Relaxed crystal structures

CaSn2O5 (Cmcm), relaxed in r2SCAN:
{"group": "Cmcm", "cell": {"a": 3.951, "b": 10.767, "c": 10.729}, "sites": [["Ca", "4c", 0, 0.1931, 0.25], ["Sn", "8f", 0, 0.1322, 0.5629], ["O", "4c", 0, 0.803, 0.25], ["O", "8f", 0, 0.0475, 0.1089], ["O", "8f", 0, 0.3068, 0.0524]]}
